Relaxed structures from a DFT study of gaseous HfCl(NMe2)2; name: chlorobis(dimethylamido)hafnium

They can include metastable forms and fragments. An ion may have rearranged or come apart. Learned potentials proposed many of the starting structures.

The neutral form of HfCl(NMe2)2 (4 C, 1 Cl, 12 H, 1 Hf and 2 N atoms, doublet), relaxed in ωB97X-D3(BJ):
20
pbc="F F F"
Hf -0.976 -0.303 0.41
Cl -3.087 -0.964 1.302
C 1.098 2.076 0.557
N -0.088 1.396 1.035
C -0.73 2.088 2.143
H 0.866 3.101 0.211
H 1.87 2.155 1.347
H 1.543 1.535 -0.293
H -1.631 1.542 2.475
H -0.058 2.175 3.016
H -1.052 3.108 1.857
C -0.795 -2.593 -1.459
N -0.052 -1.438 -0.978
C 1.255 -1.313 -1.589
H -1.781 -2.657 -0.965
H -0.977 -2.536 -2.549
H -0.261 -3.539 -1.251
H 1.182 -1.185 -2.686
H 1.794 -0.441 -1.186
H 1.879 -2.206 -1.396

The cation of HfCl(NMe2)2 (4 C, 1 Cl, 12 H, 1 Hf and 2 N atoms, charge +1, singlet), relaxed in ωB97X-D3(BJ):
20
pbc="F F F"
Hf -0.609 -0.724 0.92
Cl -2.873 -1.11 1.212
C 1.272 1.31 1.042
N -0.162 1.139 1.284
C -0.872 2.351 1.677
H 1.473 1.998 0.204
H 1.786 1.679 1.944
H 1.745 0.336 0.777
H -1.935 2.126 1.84
H -0.45 2.759 2.61
H -0.791 3.119 0.89
C -0.526 -2.584 -1.187
N 0.054 -1.279 -0.843
C 0.835 -0.691 -1.925
H -1.115 -2.994 -0.341
H -1.213 -2.509 -2.045
H 0.266 -3.316 -1.419
H 0.21 -0.564 -2.824
H 1.22 0.294 -1.632
H 1.687 -1.34 -2.185

The anion of HfCl(NMe2)2 (4 C, 1 Cl, 12 H, 1 Hf and 2 N atoms, charge -1, singlet), relaxed in ωB97X-D3(BJ):
20
pbc="F F F"
Hf -1.067 -0.444 0.903
Cl -2.869 -1.249 2.312
C 1.083 1.683 0.484
N -0.326 1.475 0.726
C -1.049 2.709 0.89
H 1.266 2.227 -0.47
H 1.569 2.271 1.293
H 0.233 0.011 -1.789
H -2.117 2.505 1.074
H -0.666 3.311 1.746
H -0.992 3.355 -0.014
C 0.239 -3.001 -0.308
N -0.011 -1.589 -0.452
C 0.495 -1.056 -1.694
H -0.168 -3.367 0.65
H -0.23 -3.596 -1.124
H 1.325 -3.24 -0.31
H 0.07 -1.576 -2.58
H 1.61 0.715 0.429
H 1.603 -1.144 -1.767
